Relaxed point defects in Ge2SiN4 (R-3)

Each is one defect in a periodic cell, named by the atoms that it adds and removes. Nearby atoms may have rearranged, and its site needn't be the most stable one. Unless it was free, the lattice is the bulk crystal's, which may come from another functional.

One N vacancy (Ge24N47Si12, charge -3), loosely relaxed in r2SCAN:
83
Lattice="6.8386 3.9483 -6.0376 -6.8386 3.9483 -6.0376 0 7.8965 6.0376" pbc="T T T"
N -2.156 6.516 -9.802
N -0.053 10.392 -9.78
Ge 2.462 7.902 -8.373
Ge -1.603 5.628 -8.291
Ge -1.109 10.46 -8.276
Ge 1.716 10.049 -6.983
Ge 1.204 5.349 -6.78
Ge -2.806 8.19 -6.803
N -2.043 6.494 -6.716
N -0.205 10.414 -6.69
N 2.503 6.576 -6.596
Ge -4.112 3.724 -5.275
N -2.288 4.059 -5.32
N -4.88 5.398 -5.297
N 0.106 5.357 -5.278
Si -1.597 5.627 -5.286
Si 2.803 7.602 -5.278
N -2.252 9.081 -5.289
Si -1.174 10.436 -5.294
N -2.237 11.804 -5.266
Ge -1.592 13.528 -5.292
N 4.675 4.915 -5.192
Ge 5.703 6.454 -5.249
N 4.516 7.86 -5.212
N 2.14 9.199 -5.244
N 0.227 13.328 -5.21
N -4.418 2.59 -3.882
N -1.964 6.502 -3.857
N -4.55 7.844 -3.878
N 2.354 3.975 -3.801
Si 4.07 4.186 -3.77
Ge 1.176 5.395 -3.771
N 2.297 6.842 -3.802
Ge -2.766 8.158 -3.774
Ge 1.586 10.107 -3.79
N -0.256 10.369 -3.841
Si 1.218 13.243 -3.799
N -0.253 2.589 -3.674
Si -5.105 6.147 -3.697
N 4.783 10.431 -3.686
N -4.579 10.779 -3.688
N 2.206 11.832 -3.726
Si -1.298 2.608 -2.258
N -2.356 3.949 -2.276
N 4.577 5.023 -2.346
Ge -1.622 5.602 -2.274
Si 5.252 9.576 -2.262
Ge -1.192 10.428 -2.265
Si -4.08 11.628 -2.271
N -2.365 11.846 -2.271
N 0.239 13.331 -2.348
N 0.23 5.471 -2.189
Ge 2.789 7.654 -2.247
N 4.595 7.981 -2.241
N -2.248 8.925 -2.179
N 1.941 9.28 -2.163
N -0.29 2.556 -0.852
N -4.602 10.847 -0.856
Ge 1.537 2.291 -0.8
N 2.207 4.013 -0.812
Si 1.17 5.383 -0.757
N -2.134 6.536 -0.76
Si 1.561 10.161 -0.757
N 4.806 10.416 -0.83
N -0.14 10.465 -0.751
N 2.247 11.72 -0.754
N 2.273 6.716 -0.737
Si -2.779 8.143 -0.734
Ge -5.628 9.309 -0.74
Ge 4.038 12.128 -0.746
N -4.455 7.938 -0.645
N 0.199 5.436 0.67
N -2.176 8.93 0.682
N 1.983 9.3 0.678
Ge -1.66 5.614 0.769
Ge 2.782 7.623 0.777
Ge -1.189 10.492 0.771
Ge 1.161 5.32 2.25
Ge 1.585 10.199 2.241
Ge -2.826 8.202 2.259
N 2.103 9.275 3.728
N 0.127 5.369 3.779
N -2.187 9.025 3.774

One N vacancy (Ge24N47Si12, charge +1), loosely relaxed in r2SCAN:
83
Lattice="6.8386 3.9483 -6.0376 -6.8386 3.9483 -6.0376 0 7.8965 6.0376" pbc="T T T"
N -2.177 6.509 -9.825
N 2.236 6.704 -9.808
Ge -1.151 10.46 -8.472
Ge -1.662 5.62 -8.307
Ge 2.792 7.555 -8.276
Ge 1.108 5.338 -6.779
Ge -2.796 8.186 -6.829
Ge 1.641 10.181 -6.841
N -0.197 10.408 -6.825
N -2.103 6.462 -6.72
N 2.218 6.824 -6.697
Si -1.145 10.463 -5.361
Ge -4.098 3.65 -5.298
N -2.29 3.995 -5.278
Si -1.664 5.583 -5.312
Si 2.751 7.663 -5.281
N 4.458 7.879 -5.293
N -2.164 9.062 -5.333
N 2.121 9.273 -5.304
N -2.228 11.794 -5.309
Ge -1.595 13.516 -5.294
N 4.569 4.965 -5.188
N -4.794 5.38 -5.184
N 0.048 5.435 -5.241
N 0.236 13.302 -5.214
Ge 5.648 6.466 -5.128
N -0.24 10.395 -3.886
N 2.322 3.97 -3.765
Si 4.03 4.168 -3.779
Ge 1.161 5.389 -3.765
Si -4.319 6.208 -3.784
N -2.38 6.369 -3.844
N 2.229 6.883 -3.845
N -4.502 7.879 -3.79
Ge -2.703 8.31 -3.779
Ge 1.589 10.174 -3.783
N 2.224 11.894 -3.771
Si 1.166 13.245 -3.769
N -0.22 2.494 -3.651
N 4.797 10.432 -3.686
N -4.557 10.758 -3.697
N 4.578 5.004 -2.375
N -4.7 5.362 -2.36
Ge 2.752 7.665 -2.265
N 4.56 7.976 -2.261
Si 5.233 9.556 -2.265
Ge -1.144 10.472 -2.272
Si -4.081 11.609 -2.262
N -2.376 11.827 -2.262
N 0.181 13.285 -2.341
Si -1.177 2.504 -2.2
N -2.228 3.867 -2.246
N 0.2 5.476 -2.198
Ge -1.63 5.584 -2.232
N -2.151 8.921 -2.171
N 1.992 9.345 -2.185
N 2.212 4.016 -0.756
Si 1.158 5.381 -0.756
N 2.235 6.728 -0.754
N -4.459 7.918 -0.794
Ge -5.673 9.292 -0.763
N 4.831 10.413 -0.835
N -4.62 10.803 -0.845
Ge 1.573 2.288 -0.719
N -0.257 2.453 -0.733
N -2.133 6.532 -0.746
Si -2.754 8.141 -0.747
Si 1.588 10.191 -0.743
N -0.116 10.486 -0.737
N 2.243 11.784 -0.722
Ge 4.061 12.088 -0.738
N 0.19 5.355 0.68
N -2.26 8.962 0.684
N 2.031 9.318 0.685
Ge -1.657 5.613 0.775
Ge 2.787 7.627 0.754
Ge -1.154 10.444 0.789
Ge 1.147 5.344 2.249
Ge -2.794 8.177 2.272
Ge 1.618 10.168 2.276
N 0.106 5.286 3.755
N -2.269 9.068 3.796
N 2.107 9.259 3.8

One N vacancy (Ge24N47Si12, charge -1), loosely relaxed in r2SCAN:
83
Lattice="6.8386 3.9483 -6.0376 -6.8386 3.9483 -6.0376 0 7.8965 6.0376" pbc="T T T"
N -2.13 6.531 -9.813
N 2.263 6.708 -9.815
N 1.947 9.29 -8.386
Ge -1.639 5.616 -8.293
Ge 2.774 7.632 -8.304
Ge -0.894 10.454 -8.29
Ge 1.162 5.344 -6.798
Ge -2.768 8.211 -6.822
Ge 1.612 10.14 -6.764
N -2.055 6.484 -6.711
N 2.28 6.822 -6.712
N -0.202 10.328 -6.556
Ge -4.107 3.746 -5.267
N -2.28 4.038 -5.307
N 0.117 5.377 -5.274
Si -1.599 5.621 -5.287
Ge 5.865 6.489 -5.292
Si 2.843 7.636 -5.289
N 4.538 7.854 -5.341
N 2.197 9.248 -5.258
Ge -1.59 13.512 -5.285
N 4.653 4.99 -5.213
N -4.974 5.376 -5.159
N -2.333 9.059 -5.24
Si -1.211 10.384 -5.212
N -2.218 11.785 -5.243
N 0.242 13.336 -5.207
N -2.044 6.458 -3.855
N 2.389 3.991 -3.772
Si 4.116 4.221 -3.778
Ge 1.204 5.397 -3.774
N 2.306 6.87 -3.848
N -4.745 7.796 -3.762
Ge -2.904 8.084 -3.771
Ge 1.591 10.138 -3.757
N -0.248 10.304 -3.797
N 2.205 11.877 -3.774
Si 1.18 13.259 -3.772
N -0.206 2.502 -3.741
Si -5.572 6.245 -3.727
N 4.783 10.41 -3.698
N -4.577 10.8 -3.689
N 4.665 5.043 -2.357
Si -1.196 2.524 -2.322
N -2.237 3.9 -2.317
Ge -1.589 5.616 -2.281
Ge 2.87 7.635 -2.27
N 4.681 7.939 -2.27
Si 5.245 9.559 -2.263
Ge -1.208 10.37 -2.251
Si -4.058 11.618 -2.255
N -2.349 11.813 -2.254
N 0.208 13.303 -2.342
N 0.25 5.466 -2.2
N -2.338 8.905 -2.203
N 2.06 9.313 -2.178
N -0.221 2.469 -0.964
Ge 1.576 2.291 -0.752
N 2.237 4.017 -0.76
Si 1.195 5.391 -0.762
N -2.158 6.519 -0.776
N 2.288 6.732 -0.763
Si -2.809 8.116 -0.758
Si 1.61 10.173 -0.759
N -0.115 10.395 -0.768
N 4.804 10.395 -0.828
N -4.587 10.834 -0.822
N -4.509 7.896 -0.744
Ge -5.654 9.331 -0.749
N 2.266 11.77 -0.748
Ge 4.092 12.105 -0.739
N 0.204 5.479 0.654
Ge -1.653 5.607 0.746
N -2.275 8.95 0.661
N 2.063 9.328 0.678
Ge -1.175 10.453 0.737
Ge 2.801 7.628 0.761
Ge -2.808 8.158 2.249
Ge 1.124 5.404 2.251
Ge 1.651 10.198 2.258
N 0.118 5.427 3.784
N -2.264 9.059 3.753
N 2.174 9.284 3.775

One N vacancy (Ge24N47Si12, charge -2, atomic moments summing to 0.6 μB), loosely relaxed in r2SCAN:
83
Lattice="6.8386 3.9483 -6.0376 -6.8386 3.9483 -6.0376 0 7.8965 6.0376" pbc="T T T"
N -2.148 6.519 -9.816
N 2.267 6.709 -9.811
Ge -0.935 10.445 -8.44
Ge -1.647 5.621 -8.292
Ge 2.805 7.62 -8.292
Ge 1.156 5.336 -6.803
Ge -2.787 8.191 -6.819
Ge 1.589 10.148 -6.793
N -2.047 6.472 -6.702
N 2.257 6.82 -6.713
N -0.218 10.369 -6.627
N 4.489 7.886 -5.4
Ge -4.08 3.729 -5.273
N -2.256 4.021 -5.298
N 0.121 5.359 -5.275
Si -1.592 5.61 -5.282
Si 2.813 7.656 -5.298
N -2.295 9.065 -5.265
N 2.148 9.257 -5.27
Si -1.196 10.403 -5.264
Ge -1.596 13.514 -5.29
N 4.601 4.979 -5.208
N -4.871 5.378 -5.169
Ge 5.822 6.501 -5.158
N -2.224 11.79 -5.243
N 0.24 13.347 -5.21
N -2.001 6.462 -3.851
N 2.283 6.88 -3.852
N 2.361 3.976 -3.774
Si 4.086 4.207 -3.775
Ge 1.2 5.395 -3.77
N -4.637 7.829 -3.76
Ge -2.823 8.112 -3.776
Ge 1.572 10.147 -3.768
N -0.261 10.336 -3.819
N 2.198 11.882 -3.778
Si 1.178 13.267 -3.776
N -0.206 2.461 -3.719
Si -5.435 6.262 -3.727
N 4.777 10.418 -3.697
N -4.582 10.806 -3.689
Si -1.183 2.503 -2.285
N -2.211 3.883 -2.329
N 4.607 5.006 -2.346
N -4.766 5.359 -2.337
Ge -1.591 5.607 -2.273
Ge 2.847 7.645 -2.269
Si 5.235 9.558 -2.262
Ge -1.198 10.394 -2.257
Si -4.065 11.62 -2.253
N 0.201 13.301 -2.35
N 0.248 5.453 -2.194
N 4.632 7.971 -2.225
N -2.292 8.915 -2.192
N 2.016 9.314 -2.186
N -2.356 11.82 -2.247
N -0.252 2.435 -0.902
Si 1.186 5.38 -0.753
N -2.128 6.539 -0.773
N 2.264 6.733 -0.761
Si -2.799 8.123 -0.76
Ge -5.659 9.319 -0.756
Si 1.6 10.174 -0.761
N -0.118 10.41 -0.762
N 4.818 10.41 -0.83
N -4.582 10.819 -0.825
N 2.256 11.763 -0.767
Ge 1.544 2.281 -0.723
N 2.216 4.004 -0.741
N -4.499 7.899 -0.744
Ge 4.081 12.106 -0.731
N 0.202 5.47 0.667
Ge -1.659 5.606 0.748
N -2.278 8.951 0.667
N 2.057 9.327 0.675
Ge 2.798 7.625 0.758
Ge -1.162 10.438 0.754
Ge 1.147 5.377 2.251
Ge -2.815 8.162 2.255
Ge 1.643 10.182 2.268
N 0.116 5.418 3.772
N -2.282 9.061 3.76
N 2.162 9.282 3.792

One N vacancy (Ge24N47Si12, charge -4, atomic moments summing to 0.4 μB), loosely relaxed in r2SCAN:
83
Lattice="6.8386 3.9483 -6.0376 -6.8386 3.9483 -6.0376 0 7.8965 6.0376" pbc="T T T"
N -2.151 6.519 -9.801
N -0.101 10.476 -9.819
Ge 2.463 8.063 -8.37
Ge -1.602 5.625 -8.29
Ge -1.098 10.466 -8.277
Ge 1.718 10.014 -7.081
Ge 1.212 5.359 -6.787
Ge -2.8 8.192 -6.801
N -2.032 6.496 -6.713
N -0.225 10.442 -6.677
N 2.513 6.561 -6.584
Ge -4.112 3.724 -5.251
N -2.285 4.059 -5.327
N 0.111 5.328 -5.284
N -4.882 5.397 -5.257
Si -1.586 5.623 -5.283
Ge 5.669 6.484 -5.276
Si 2.782 7.624 -5.3
N -2.271 9.084 -5.28
N 2.1 9.205 -5.264
Si -1.189 10.439 -5.29
Ge -1.591 13.524 -5.291
N 4.676 4.917 -5.193
N 4.492 7.891 -5.249
N -2.252 11.808 -5.246
N 0.229 13.329 -5.206
N -4.405 2.589 -3.871
N -1.914 6.513 -3.858
N 2.363 3.977 -3.8
Si 4.077 4.19 -3.769
Ge 1.179 5.399 -3.774
N 2.295 6.851 -3.81
N -4.555 7.81 -3.849
Ge -2.775 8.135 -3.77
Ge 1.571 10.106 -3.806
N -0.271 10.371 -3.838
Si 1.224 13.258 -3.792
N -0.229 2.544 -3.689
N 4.784 10.438 -3.686
N -4.592 10.775 -3.681
N 2.196 11.832 -3.726
Si -5.178 6.118 -3.629
Si -1.26 2.579 -2.268
N -2.296 3.908 -2.299
N 4.578 5.027 -2.345
Ge -1.638 5.579 -2.272
Ge 2.786 7.657 -2.253
Si 5.249 9.58 -2.259
Ge -1.199 10.424 -2.264
Si -4.084 11.62 -2.261
N -2.369 11.844 -2.265
N 0.234 13.309 -2.348
N 0.237 5.458 -2.192
N 4.589 7.988 -2.244
N -2.266 8.932 -2.183
N 1.934 9.282 -2.169
N -0.275 2.528 -0.853
Ge 1.548 2.28 -0.77
N 2.215 4.007 -0.803
Si 1.171 5.376 -0.76
N -2.046 6.573 -0.757
Si 1.559 10.158 -0.762
N -0.143 10.448 -0.752
N 4.8 10.416 -0.825
N -4.607 10.847 -0.843
N 2.242 11.716 -0.761
N 2.269 6.716 -0.74
N -4.451 7.911 -0.665
Si -2.776 8.136 -0.738
Ge -5.619 9.292 -0.734
Ge 4.03 12.136 -0.746
N 0.212 5.42 0.677
N -2.192 8.938 0.679
N 1.995 9.302 0.674
Ge -1.647 5.629 0.769
Ge 2.772 7.616 0.781
Ge -1.188 10.489 0.773
Ge 1.605 10.196 2.244
Ge 1.164 5.292 2.261
Ge -2.84 8.212 2.257
N 2.116 9.276 3.741
N 0.126 5.379 3.788
N -2.17 9.006 3.772

One Si vacancy (Ge24N48Si11, charge -4), loosely relaxed in r2SCAN:
83
Lattice="6.8386 3.9483 -6.0376 -6.8386 3.9483 -6.0376 0 7.8965 6.0376" pbc="T T T"
N -2.152 6.536 -9.823
N 2.232 6.734 -9.813
N -0.132 10.509 -9.829
Ge -1.132 10.449 -8.379
Ge -1.657 5.627 -8.293
Ge 2.818 7.599 -8.277
Ge 1.712 10.162 -6.902
Ge 1.126 5.314 -6.79
Ge -2.832 8.183 -6.797
N -0.17 10.371 -6.766
N -1.993 6.513 -6.721
N 2.224 6.785 -6.699
N 4.436 7.883 -5.36
Ge -4.115 3.793 -5.296
N -2.258 4.011 -5.282
N 0.087 5.301 -5.283
Si -1.641 5.617 -5.272
Si 2.736 7.669 -5.298
N -2.227 9.069 -5.307
N 2.081 9.263 -5.272
Si -1.156 10.404 -5.335
N -2.221 11.774 -5.301
Ge -1.595 13.501 -5.287
N 4.543 4.973 -5.214
N -4.598 5.476 -5.227
Ge 5.68 6.47 -5.229
N 0.239 13.327 -5.216
N -1.894 6.531 -3.857
N -0.255 10.393 -3.863
N 2.322 3.983 -3.805
Si 4.029 4.203 -3.777
N 2.214 6.872 -3.85
Ge -2.84 8.132 -3.776
Ge 1.57 10.178 -3.788
N 2.215 11.903 -3.751
Si 1.181 13.282 -3.778
Ge 1.097 5.381 -3.734
N -4.556 7.836 -3.71
N 4.747 10.394 -3.684
N 0.189 13.276 -2.355
N -2.181 3.779 -2.323
N 4.529 5.017 -2.347
Ge -1.862 5.591 -2.265
Ge 2.749 7.655 -2.27
Si 5.236 9.546 -2.257
Ge -1.194 10.417 -2.274
Si -4.095 11.629 -2.275
N -2.369 11.832 -2.279
Si -1.128 2.463 -2.248
N 0.132 5.408 -2.179
N 4.545 7.977 -2.215
N -2.222 8.925 -2.176
N 1.974 9.333 -2.199
N -4.178 5.424 -2.145
N -4.57 10.8 -0.851
N -0.237 2.399 -0.805
N 2.188 4.023 -0.805
Si 1.114 5.365 -0.773
N 2.193 6.742 -0.767
Ge -5.646 9.319 -0.775
Si 1.585 10.177 -0.764
N -0.119 10.435 -0.754
N 4.81 10.397 -0.821
N 2.25 11.756 -0.785
N -2.017 6.611 -0.709
N -4.46 7.927 -0.674
Si -2.756 8.156 -0.743
Ge 4.059 12.078 -0.743
Ge 1.614 2.262 -0.645
N 0.196 5.409 0.683
N -2.253 8.975 0.697
N 2.087 9.339 0.651
Ge -1.632 5.603 0.764
Ge 2.775 7.603 0.759
Ge -1.153 10.469 0.783
Ge 1.19 5.24 2.256
N 2.175 6.911 2.336
Ge -2.797 8.161 2.255
Ge 1.658 10.167 2.263
N -0.181 10.3 2.342
N 0.099 5.402 3.781
N -2.222 9.009 3.779
N 2.17 9.305 3.78

One Si vacancy (Ge24N48Si11, charge -3, atomic moments summing to 0.7 μB), loosely relaxed in r2SCAN:
83
Lattice="6.8386 3.9483 -6.0376 -6.8386 3.9483 -6.0376 0 7.8965 6.0376" pbc="T T T"
N -2.151 6.534 -9.826
N 2.209 6.763 -9.808
N -0.115 10.517 -9.843
Ge -1.117 10.448 -8.388
Ge -1.646 5.628 -8.3
Ge 2.816 7.607 -8.262
Ge 1.699 10.151 -6.9
Ge 1.126 5.313 -6.789
Ge -2.817 8.174 -6.818
N -0.18 10.364 -6.765
N -1.964 6.52 -6.73
N 2.223 6.783 -6.692
N 4.437 7.877 -5.362
Ge -4.115 3.837 -5.261
N -2.256 4.002 -5.274
N 0.083 5.29 -5.282
Si -1.644 5.606 -5.286
Si 2.734 7.673 -5.298
N -2.248 9.068 -5.311
N 2.092 9.277 -5.27
Si -1.162 10.405 -5.339
N -2.228 11.771 -5.297
Ge -1.6 13.5 -5.288
N 4.541 4.973 -5.216
N -4.473 5.57 -5.249
Ge 5.678 6.466 -5.234
N 0.233 13.314 -5.212
N -1.884 6.51 -3.854
N 2.211 6.876 -3.852
N -0.266 10.371 -3.866
N 2.32 3.982 -3.785
Si 4.029 4.2 -3.78
Ge -2.766 8.111 -3.802
Ge 1.566 10.18 -3.785
N 2.214 11.906 -3.773
Si 1.182 13.289 -3.778
Ge 1.103 5.384 -3.74
N 4.765 10.397 -3.685
N -4.639 10.813 -3.683
N -4.553 7.839 -3.593
N 4.535 5.023 -2.357
N 0.195 13.259 -2.357
Si -1.13 2.449 -2.251
N -2.178 3.772 -2.312
Ge -1.827 5.572 -2.257
Ge 2.753 7.657 -2.274
Si 5.231 9.54 -2.256
Ge -1.202 10.42 -2.28
Si -4.099 11.637 -2.255
N -2.375 11.834 -2.271
N 0.141 5.4 -2.177
N 4.552 7.969 -2.225
N -2.273 8.932 -2.205
N 1.986 9.337 -2.202
N -4.203 5.424 -2.15
N -0.231 2.381 -0.806
Si 1.126 5.378 -0.777
N 2.192 6.753 -0.764
Si -2.768 8.147 -0.755
Ge -5.646 9.342 -0.755
Si 1.578 10.166 -0.765
N -0.133 10.401 -0.764
N 4.814 10.395 -0.824
N -4.607 10.851 -0.815
N 2.24 11.747 -0.777
Ge 1.617 2.27 -0.658
N 2.197 4.034 -0.748
N -2.015 6.61 -0.72
N -4.474 7.934 -0.738
Ge 4.051 12.072 -0.744
N 0.192 5.405 0.677
N -2.273 8.971 0.682
N 2.077 9.326 0.655
Ge -1.652 5.599 0.758
Ge 2.774 7.6 0.767
Ge -1.159 10.454 0.778
Ge -2.797 8.158 2.25
Ge 1.134 5.285 2.251
Ge 1.653 10.168 2.255
N -0.187 10.291 2.339
N 0.104 5.397 3.786
N -2.237 9.007 3.776
N 2.161 9.308 3.773

One Ge vacancy (Ge23N48Si12, charge -4), loosely relaxed in r2SCAN:
83
Lattice="6.8386 3.9483 -6.0376 -6.8386 3.9483 -6.0376 0 7.8965 6.0376" pbc="T T T"
N -2.209 6.469 -9.829
N 2.282 6.698 -9.803
Ge -1.682 5.613 -8.292
Ge 2.773 7.637 -8.296
Ge -2.754 8.211 -6.875
Ge 1.153 5.319 -6.806
Ge 1.551 10.19 -6.806
N -2.079 6.436 -6.693
N 2.25 6.819 -6.715
N -0.081 10.801 -6.575
N 4.47 7.874 -5.351
Si -1.138 10.484 -5.354
Ge -4.08 3.666 -5.309
N -2.264 4.006 -5.255
N 0.117 5.34 -5.284
Si -1.595 5.592 -5.286
Si 2.775 7.656 -5.279
N -2.134 9.045 -5.327
N 2.128 9.247 -5.286
Ge -1.62 13.487 -5.298
N 4.617 4.966 -5.164
N -4.829 5.335 -5.213
N -2.264 11.785 -5.227
N 0.225 13.447 -5.186
Ge 5.69 6.499 -5.147
N 2.241 6.876 -3.853
N 2.339 3.943 -3.82
Ge 1.201 5.376 -3.775
Si -5.24 6.262 -3.802
N -1.96 6.448 -3.848
N -4.439 7.802 -3.754
Ge -2.669 8.164 -3.804
Ge 1.544 10.147 -3.78
N -0.274 10.405 -3.824
N 2.191 11.89 -3.792
Si 1.162 13.274 -3.776
N -0.221 2.472 -3.669
Si 4.076 4.177 -3.71
N 4.779 10.443 -3.706
N -4.59 10.689 -3.698
N 4.608 4.953 -2.364
N -4.834 5.358 -2.361
N -2.233 3.888 -2.281
Ge -1.574 5.603 -2.265
Ge 2.907 7.653 -2.273
N 4.606 7.995 -2.311
Si 5.217 9.506 -2.27
Ge -1.18 10.436 -2.252
Si -4.114 11.535 -2.271
N 0.186 13.301 -2.345
Si -1.2 2.506 -2.238
N 0.253 5.397 -2.197
N -2.153 8.885 -2.184
N 1.905 9.29 -2.191
N -2.395 11.808 -2.223
N -0.286 2.426 -0.813
Si 1.196 5.376 -0.755
N -2.117 6.523 -0.767
N 2.264 6.718 -0.779
N -4.434 7.898 -0.783
Si -2.756 8.126 -0.773
Ge -5.729 9.201 -0.756
Si 1.586 10.161 -0.763
N 4.812 10.41 -0.826
N -4.583 10.738 -0.824
N 2.274 11.755 -0.763
Ge 1.546 2.272 -0.729
N 2.215 3.988 -0.709
N -0.118 10.491 -0.73
Ge 4.098 12.09 -0.716
N 0.205 5.51 0.642
N -2.251 8.952 0.668
N 2.001 9.283 0.672
Ge -1.643 5.61 0.768
Ge 2.763 7.565 0.776
Ge -1.156 10.445 0.783
N 0.085 2.986 2.083
Ge 1.07 5.123 2.247
Ge -2.818 8.163 2.253
Ge 1.631 10.151 2.263
N 0.116 5.538 3.767
N -2.291 9.064 3.777
N 2.09 9.219 3.788

One Ge vacancy (Ge23N48Si12, charge -3, atomic moments summing to 0.7 μB), loosely relaxed in r2SCAN:
83
Lattice="6.8386 3.9483 -6.0376 -6.8386 3.9483 -6.0376 0 7.8965 6.0376" pbc="T T T"
N -2.194 6.479 -9.821
N 2.291 6.697 -9.802
Ge -1.671 5.615 -8.287
Ge 2.766 7.642 -8.292
Ge -2.751 8.208 -6.872
Ge 1.16 5.321 -6.806
Ge 1.511 10.2 -6.825
N -2.074 6.439 -6.692
N 2.263 6.816 -6.71
N -0.144 10.772 -6.628
Si -1.149 10.469 -5.367
Ge -4.07 3.679 -5.299
N -2.255 3.998 -5.262
N 0.123 5.345 -5.287
Si -1.59 5.588 -5.289
Si 2.764 7.667 -5.283
N 4.464 7.879 -5.289
N -2.153 9.045 -5.319
N 2.1 9.251 -5.304
N -2.269 11.791 -5.301
Ge -1.604 13.493 -5.281
N 4.617 4.966 -5.162
N -4.829 5.34 -5.206
Ge 5.694 6.494 -5.15
N 0.237 13.435 -5.183
N -1.962 6.438 -3.85
N 2.236 6.874 -3.853
N 2.341 3.938 -3.823
Ge 1.196 5.359 -3.779
Si -5.248 6.269 -3.801
Ge -2.665 8.156 -3.797
Ge 1.534 10.152 -3.796
N -0.282 10.406 -3.835
N 2.195 11.885 -3.784
Si 1.172 13.275 -3.768
N -0.222 2.475 -3.67
Si 4.076 4.186 -3.703
N -4.434 7.802 -3.745
N 4.761 10.405 -3.69
N -4.594 10.689 -3.691
N 4.575 4.984 -2.359
N -4.841 5.362 -2.363
N 4.583 8.024 -2.407
N -2.237 3.884 -2.262
Ge -1.574 5.597 -2.268
Ge 2.819 7.626 -2.265
Ge -1.18 10.431 -2.256
Si -4.105 11.548 -2.275
N 0.193 13.302 -2.342
Si -1.199 2.504 -2.238
N 0.258 5.407 -2.194
N -2.162 8.886 -2.176
N 1.95 9.299 -2.203
Si 5.278 9.575 -2.249
N -2.388 11.811 -2.25
N -0.287 2.441 -0.812
Si 1.198 5.36 -0.752
N -2.123 6.509 -0.765
N 2.266 6.716 -0.767
N -4.444 7.898 -0.772
Si -2.76 8.114 -0.768
Si 1.592 10.162 -0.763
N 4.82 10.408 -0.815
N -4.565 10.754 -0.822
N 2.276 11.753 -0.764
Ge 1.545 2.271 -0.724
N 2.219 3.984 -0.705
Ge -5.69 9.242 -0.741
N -0.113 10.47 -0.739
Ge 4.094 12.095 -0.707
N 0.211 5.516 0.645
N -2.24 8.929 0.677
N 2.004 9.286 0.671
Ge -1.631 5.605 0.762
Ge 2.756 7.574 0.791
Ge -1.15 10.432 0.78
N 0.075 2.985 2.086
Ge 1.084 5.119 2.242
Ge -2.821 8.156 2.261
Ge 1.628 10.15 2.266
N 0.14 5.517 3.78
N -2.269 9.042 3.78
N 2.088 9.222 3.791

One interstitial N atom (Ge24N49Si12, charge +1), loosely relaxed in r2SCAN:
85
Lattice="6.8386 3.9483 -6.0376 -6.8386 3.9483 -6.0376 0 7.8965 6.0376" pbc="T T T"
N -0.098 10.437 -9.862
N -2.123 6.548 -9.82
N 2.233 6.714 -9.786
Ge -1.64 5.637 -8.295
Ge -1.13 10.476 -8.321
Ge 3.05 7.171 -8.19
N 2.327 9.031 -7.897
Ge 1.1 5.269 -6.764
Ge -2.781 8.2 -6.82
N -2.051 6.494 -6.71
N -0.209 10.393 -6.716
N 2.297 6.67 -6.601
Ge 1.609 10.229 -6.61
N -4.831 5.477 -5.397
N -2.286 4.035 -5.265
Si -1.624 5.62 -5.28
Ge 5.655 6.453 -5.336
N 4.486 7.875 -5.319
N -2.236 9.082 -5.299
Si -1.185 10.441 -5.282
N -2.206 11.818 -5.293
Ge -1.579 13.544 -5.293
Ge -4.106 3.782 -5.233
N 4.592 4.967 -5.225
N 0.082 5.358 -5.243
Si 2.78 7.631 -5.246
N 2.124 9.237 -5.178
N 0.248 13.337 -5.216
Si -5.255 6.45 -4.082
N -4.573 7.957 -3.86
N 2.359 3.98 -3.799
Si 4.07 4.201 -3.782
Ge 1.185 5.388 -3.763
N -2.067 6.466 -3.842
N 2.281 6.858 -3.813
Ge -2.752 8.183 -3.786
N -0.254 10.373 -3.843
N 2.2 11.879 -3.784
Si 1.162 13.254 -3.769
Ge 1.566 10.156 -3.7
N 4.795 10.446 -3.694
N -4.56 10.827 -3.686
N -4.421 5.344 -3.065
N 4.607 5.037 -2.367
Si -1.115 2.496 -2.309
N -2.11 3.87 -2.296
Ge -1.576 5.625 -2.274
N 4.601 7.99 -2.281
Si 5.254 9.581 -2.272
Ge -1.191 10.435 -2.264
Si -4.053 11.634 -2.252
N -2.353 11.844 -2.255
N 0.196 13.283 -2.334
N 0.247 5.472 -2.187
Ge 2.792 7.653 -2.248
N -2.259 8.933 -2.191
N 2 9.305 -2.158
Ge 1.599 2.321 -0.912
N -0.233 2.4 -0.875
N 2.226 4.04 -0.813
Si 1.19 5.409 -0.759
N -2.184 6.512 -0.773
N -4.496 7.929 -0.798
Si -2.781 8.137 -0.77
Ge -5.651 9.379 -0.759
Si 1.573 10.156 -0.753
N -0.133 10.439 -0.755
N 4.841 10.435 -0.847
N -4.588 10.87 -0.807
N 2.237 11.732 -0.766
Ge 4.031 12.081 -0.75
N 2.286 6.733 -0.741
N 2.075 9.314 0.641
N 0.195 5.438 0.656
N -2.28 8.958 0.659
Ge -1.647 5.627 0.753
Ge 2.818 7.632 0.764
Ge -1.186 10.457 0.751
Ge 1.135 5.453 2.242
Ge -2.825 8.174 2.234
Ge 1.659 10.181 2.187
N -0.188 10.305 2.302
N 2.181 9.291 3.688
N 0.124 5.392 3.77
N -2.407 9.177 3.766
